Relaxed structures: Fm-3m Na2Se(110) on P-3m1 Sm2O2Se(01-11)

5 cells of Na2Se(110) on 5 of Sm2O2Se(01-11), with [1-1-2] along [1-213]; the film is strained by −1.4% and −4.2% in the plane and +1.8% along its normal. The learned potential PET-MAD placed the film on the substrate, for up to three pairs of terminations. DFT then relaxed up to 6 Å on each side of the interface, with the rest of the substrate held and the rest of the film rigid, and the same atoms of each slab alone.

The interface (80 Na, 60 O, 70 Se and 60 Sm atoms), relaxed in r2SCAN+rVV10:
270
Lattice="-1.9634 7.7195 0 -17.6706 -7.7195 0 0 0 50.4" pbc="T T F"
O -17.672 -4.633 7.555
O -13.745 -4.633 7.555
O -11.781 3.087 7.555
O -7.855 3.087 7.555
O -3.928 3.087 7.555
Se -15.707 -0.324 7.974
Se -11.78 -0.324 7.974
Se -7.854 -0.324 7.974
Se -3.927 -0.324 7.974
Se -1.963 7.395 7.974
Sm -15.709 -5.592 8.077
Sm -13.745 2.128 8.077
Sm -9.819 2.127 8.077
Sm -5.892 2.127 8.077
Sm -1.965 2.127 8.077
Sm -17.672 -2.613 8.433
Sm -13.745 -2.613 8.433
Sm -9.818 -2.613 8.433
Sm -7.855 5.106 8.433
Sm -3.928 5.106 8.433
O -15.708 -3.553 9.128
O -11.781 -3.553 9.128
O -9.818 4.166 9.128
O -5.891 4.166 9.128
O -1.964 4.166 9.128
O -15.706 -6.152 10.246
O -13.742 1.567 10.246
O -9.815 1.567 10.246
O -5.889 1.567 10.246
O -1.962 1.567 10.246
Sm -17.671 -7.157 10.916
Sm -15.708 0.563 10.916
Sm -11.781 0.563 10.916
Sm -7.854 0.563 10.916
Sm -3.927 0.563 10.916
Se -17.672 -1.754 11.132
Se -13.745 -1.754 11.132
Se -9.818 -1.754 11.132
Se -5.891 -1.754 11.132
Se -3.928 5.965 11.132
Sm -15.706 -4.098 11.273
Sm -11.779 -4.098 11.273
Sm -9.816 3.622 11.273
Sm -5.889 3.622 11.273
Sm -1.962 3.622 11.273
O -17.669 -5.079 11.948
O -13.742 -5.079 11.948
O -11.779 2.641 11.948
O -7.852 2.641 11.948
O -3.925 2.641 11.948
O -17.671 -7.616 13.141
O -15.707 0.104 13.141
O -11.78 0.104 13.141
O -7.854 0.104 13.141
O -3.927 0.104 13.141
Sm -17.671 -0.927 13.898
Sm -13.744 -0.927 13.898
Sm -9.817 -0.927 13.898
Sm -5.89 -0.927 13.898
Sm -3.927 6.793 13.898
Se -15.707 -3.225 14.033
Se -11.78 -3.225 14.033
Se -7.854 -3.225 14.033
Se -5.89 4.494 14.033
Se -1.963 4.494 14.033
Sm -17.671 -5.524 14.168
Sm -13.744 -5.524 14.168
Sm -11.78 2.196 14.168
Sm -7.854 2.196 14.168
Sm -3.927 2.196 14.168
O -15.707 -6.554 14.925
O -13.744 1.166 14.925
O -9.817 1.166 14.925
O -5.89 1.166 14.925
O -1.963 1.165 14.925
O -17.671 -1.394 16.194
O -13.744 -1.394 16.194
O -9.817 -1.394 16.194
O -5.89 -1.394 16.194
O -3.927 6.325 16.194
Sm -15.707 -2.425 16.951
Sm -11.78 -2.425 16.951
Sm -7.854 -2.425 16.951
Sm -5.89 5.295 16.951
Sm -1.963 5.295 16.951
Se -17.671 -4.723 17.086
Se -13.744 -4.723 17.086
Se -11.78 2.996 17.086
Se -7.854 2.996 17.086
Se -3.927 2.996 17.086
Sm -17.671 0.698 17.221
Sm -13.744 0.698 17.221
Sm -9.817 0.698 17.221
Sm -5.89 0.698 17.221
Sm -1.963 0.698 17.221
O -15.707 -0.333 17.978
O -11.78 -0.333 17.978
O -7.854 -0.333 17.978
O -3.927 -0.333 17.978
O -1.963 7.387 17.978
O -7.86 -2.881 19.237
O -5.898 4.833 19.22
O -1.938 4.829 19.23
O -15.7 -2.873 19.256
O -11.799 -2.874 19.258
Sm -7.834 3.8 19.932
Sm -3.913 3.776 19.936
Sm -17.673 -3.928 19.997
Sm -13.774 -3.885 20.021
Sm -9.822 -3.884 19.971
Se -13.747 1.519 20.092
Se -9.822 1.496 20.078
Se -5.897 1.485 20.136
Se -1.965 1.498 20.149
Se -15.697 -6.212 20.163
Sm -1.949 6.947 20.248
Sm -15.69 -0.79 20.305
Sm -11.777 -0.817 20.328
Sm -7.865 -0.813 20.302
Sm -3.949 -0.782 20.26
O -3.929 5.913 20.89
O -17.658 -1.819 21.018
O -5.899 -1.844 21.009
O -13.735 -1.822 21.108
O -9.824 -1.834 21.065
O -11.772 3.27 22.198
O -7.801 3.268 22.155
O -3.886 3.31 22.179
O -17.673 -4.389 22.272
O -13.841 -4.399 22.294
Sm -9.765 2.244 22.835
Sm -13.756 2.286 22.851
Sm -5.88 2.388 23.032
Sm -15.751 -5.409 23.083
Sm -2.008 2.382 23.116
Sm -3.898 5.476 23.078
Sm -5.861 -2.397 23.235
Se -0.056 0.056 23.186
Sm -17.717 -2.284 23.253
Se -15.67 0.047 23.274
Se -7.841 -0.042 23.317
Se -3.98 0.029 23.327
Se -11.74 0.061 23.347
Sm -9.768 -2.466 23.43
Sm -13.778 -2.354 23.471
O -5.785 4.528 23.71
O -9.738 4.206 23.873
O -1.999 4.528 23.883
O -11.809 -3.49 23.974
O -15.85 -3.364 24.18
Se -6.761 2.72 26.043
Na -0.745 -0.323 26.052
Na -4.731 0.598 26.072
Na -16.179 -1.954 26.23
Na -11.119 -0.08 26.155
Na -7.834 0.064 26.175
Se -2.301 2.004 26.191
Na -9.39 3.629 26.167
Na -4.235 4.017 26.159
Na -17.287 -4.852 26.277
Na -11.894 -3.454 26.279
Se -17.76 0.513 26.317
Na -15.083 1 26.259
Se -13.574 -1.294 26.416
Se -9.427 -2.279 26.463
Se -10.116 1.307 28.533
Na -6.332 4.9 28.458
Se -3.559 5.765 28.466
Se -12.484 -5.061 28.627
Na -9.794 -4.126 28.637
Na -18.443 -1.056 28.615
Se -5.827 -0.445 28.597
Na -3.045 0.452 28.645
Na -1.9 3.479 28.614
Na -15.247 -5.792 28.69
Se -16.857 -3.419 28.69
Na -14.101 -2.725 28.73
Na -12.87 0.318 28.699
Na -7.338 1.934 28.697
Na -8.614 -1.119 28.825
Na -17.429 -4.973 31.076
Na -11.925 -3.499 31.076
Se -9.178 -2.692 31.077
Na -16.244 -1.955 31.076
Na -6.434 -1.885 31.076
Se -13.498 -1.148 31.077
Na -10.753 -0.341 31.076
Se -17.817 0.396 31.077
Na -5.249 1.133 31.076
Na -15.073 1.203 31.076
Se -2.503 1.94 31.077
Na -9.569 2.677 31.076
Se -6.822 3.484 31.077
Na -4.078 4.291 31.076
Na -2.893 7.308 31.076
Na -15.263 -5.815 33.501
Se -12.516 -5.007 33.502
Na -9.772 -4.201 33.502
Se -16.836 -3.463 33.502
Na -14.091 -2.657 33.502
Na -8.587 -1.183 33.501
Na -18.411 -1.113 33.502
Se -5.841 -0.376 33.502
Na -12.907 0.361 33.501
Na -3.096 0.431 33.502
Se -10.16 1.168 33.502
Na -7.416 1.975 33.502
Na -1.911 3.448 33.501
Na -6.231 4.992 33.501
Se -3.484 5.8 33.502
Na -17.429 -4.973 35.927
Na -11.925 -3.499 35.927
Se -9.178 -2.692 35.927
Na -16.244 -1.955 35.927
Na -6.434 -1.885 35.927
Se -13.498 -1.148 35.927
Na -10.753 -0.341 35.927
Se -17.817 0.396 35.927
Na -5.249 1.133 35.927
Na -15.073 1.203 35.927
Se -2.503 1.94 35.927
Na -9.569 2.677 35.927
Se -6.822 3.484 35.927
Na -4.078 4.291 35.927
Na -2.893 7.308 35.927
Na -15.263 -5.815 38.352
Se -12.516 -5.007 38.353
Na -9.772 -4.201 38.353
Se -16.836 -3.463 38.353
Na -14.091 -2.657 38.353
Na -8.587 -1.183 38.352
Na -18.411 -1.113 38.353
Se -5.841 -0.376 38.353
Na -12.907 0.361 38.352
Na -3.096 0.431 38.353
Se -10.16 1.168 38.353
Na -7.416 1.975 38.353
Na -1.911 3.448 38.352
Na -6.231 4.992 38.352
Se -3.484 5.8 38.353
Na -17.421 -4.957 40.758
Na -11.937 -3.517 40.761
Se -9.18 -2.691 40.838
Na -16.256 -1.973 40.761
Na -6.426 -1.869 40.758
Se -13.5 -1.147 40.838
Na -10.745 -0.325 40.758
Se -17.819 0.396 40.838
Na -5.261 1.115 40.761
Na -15.065 1.219 40.758
Se -2.505 1.94 40.838
Na -9.581 2.659 40.761
Se -6.824 3.484 40.838
Na -4.07 4.306 40.758
Na -2.905 7.29 40.761
Se -12.516 -5.012 43.149
Se -16.836 -3.468 43.149
Na -14.146 -2.774 43.143
Na -18.465 -1.23 43.143
Se -5.841 -0.38 43.149
Na -3.151 0.314 43.143
Se -10.16 1.164 43.149
Na -7.47 1.858 43.143
Na -11.79 3.402 43.143
Se -3.485 5.795 43.149
Na -15.21 -5.709 43.151
Na -8.535 -1.077 43.151
Na -12.854 0.466 43.151
Na -1.859 3.554 43.151
Na -6.178 5.098 43.151

The strained slab of Fm-3m Na2Se(110) alone (80 Na and 40 Se atoms), relaxed in r2SCAN+rVV10:
120
Lattice="-1.9634 7.7195 0 -17.6706 -7.7195 0 0 0 30.24" pbc="T T F"
Na -17.487 -5.051 6.678
Na -11.872 -3.358 6.671
Se -9.18 -2.655 6.676
Na -6.487 -1.958 6.675
Na -16.193 -1.815 6.668
Se -13.501 -1.114 6.675
Na -10.809 -0.414 6.676
Na -0.881 -0.273 6.672
Se -17.822 0.428 6.676
Na -15.131 1.126 6.683
Na -5.201 1.272 6.674
Se -2.508 1.971 6.676
Na -9.52 2.818 6.674
Se -6.827 3.516 6.675
Na -4.134 4.214 6.675
Se -12.518 -4.972 9.012
Se -16.839 -3.429 9.011
Se -5.843 -0.341 9.013
Se -10.163 1.204 9.012
Se -3.489 5.833 9.012
Na -15.27 -5.792 9.058
Na -9.767 -4.15 9.058
Na -14.088 -2.609 9.059
Na -8.594 -1.16 9.06
Na -18.408 -1.066 9.06
Na -12.913 0.383 9.058
Na -3.092 0.479 9.062
Na -7.412 2.022 9.059
Na -1.92 3.47 9.057
Na -6.24 5.013 9.058
Na -17.432 -4.936 11.483
Na -11.928 -3.463 11.482
Se -9.181 -2.655 11.483
Na -16.247 -1.919 11.482
Na -6.437 -1.849 11.483
Se -13.501 -1.111 11.483
Na -0.933 -0.375 11.482
Na -10.757 -0.305 11.483
Se -17.82 0.432 11.483
Na -15.076 1.239 11.483
Na -5.252 1.169 11.482
Se -2.506 1.976 11.483
Na -9.572 2.713 11.482
Se -6.825 3.52 11.483
Na -4.081 4.327 11.483
Na -15.266 -5.779 13.908
Se -12.519 -4.971 13.909
Na -9.775 -4.165 13.908
Se -16.839 -3.427 13.909
Na -14.094 -2.621 13.908
Na -18.414 -1.077 13.908
Na -8.59 -1.147 13.908
Se -5.844 -0.339 13.909
Na -12.91 0.397 13.908
Na -3.099 0.467 13.908
Se -10.163 1.204 13.909
Na -7.419 2.011 13.908
Na -1.915 3.485 13.908
Na -6.234 5.029 13.908
Se -3.488 5.836 13.909
Na -17.432 -4.936 16.334
Na -11.928 -3.463 16.333
Se -9.181 -2.655 16.334
Na -16.247 -1.919 16.333
Na -6.437 -1.849 16.334
Se -13.501 -1.111 16.334
Na -0.933 -0.375 16.333
Na -10.757 -0.305 16.334
Se -17.82 0.432 16.334
Na -15.076 1.239 16.334
Na -5.252 1.169 16.333
Se -2.506 1.976 16.334
Na -9.572 2.713 16.333
Se -6.825 3.52 16.334
Na -4.081 4.327 16.334
Na -15.266 -5.779 18.759
Se -12.519 -4.971 18.759
Na -9.775 -4.165 18.759
Se -16.839 -3.427 18.759
Na -14.094 -2.621 18.759
Na -18.414 -1.077 18.759
Na -8.59 -1.147 18.759
Se -5.844 -0.339 18.759
Na -12.91 0.397 18.759
Na -3.099 0.467 18.759
Se -10.163 1.204 18.759
Na -7.419 2.011 18.759
Na -1.915 3.485 18.759
Na -6.234 5.029 18.759
Se -3.488 5.836 18.759
Na -17.424 -4.921 21.165
Na -11.94 -3.481 21.168
Se -9.184 -2.655 21.244
Na -16.259 -1.937 21.168
Na -6.429 -1.833 21.165
Se -13.503 -1.111 21.244
Na -0.945 -0.393 21.168
Na -10.749 -0.289 21.165
Se -17.823 0.433 21.244
Na -5.264 1.151 21.168
Na -15.068 1.255 21.165
Se -2.508 1.977 21.244
Na -9.584 2.695 21.168
Se -6.827 3.52 21.244
Na -4.073 4.343 21.165
Na -9.829 -4.282 23.55
Na -14.149 -2.738 23.55
Na -18.468 -1.194 23.55
Na -3.154 0.35 23.55
Na -7.473 1.894 23.55
Na -15.213 -5.673 23.557
Se -12.52 -4.976 23.555
Se -16.839 -3.432 23.555
Na -8.538 -1.041 23.557
Se -5.844 -0.344 23.555
Na -12.857 0.503 23.557
Se -10.163 1.2 23.555
Na -1.862 3.59 23.557
Na -6.182 5.134 23.557
Se -3.488 5.832 23.555
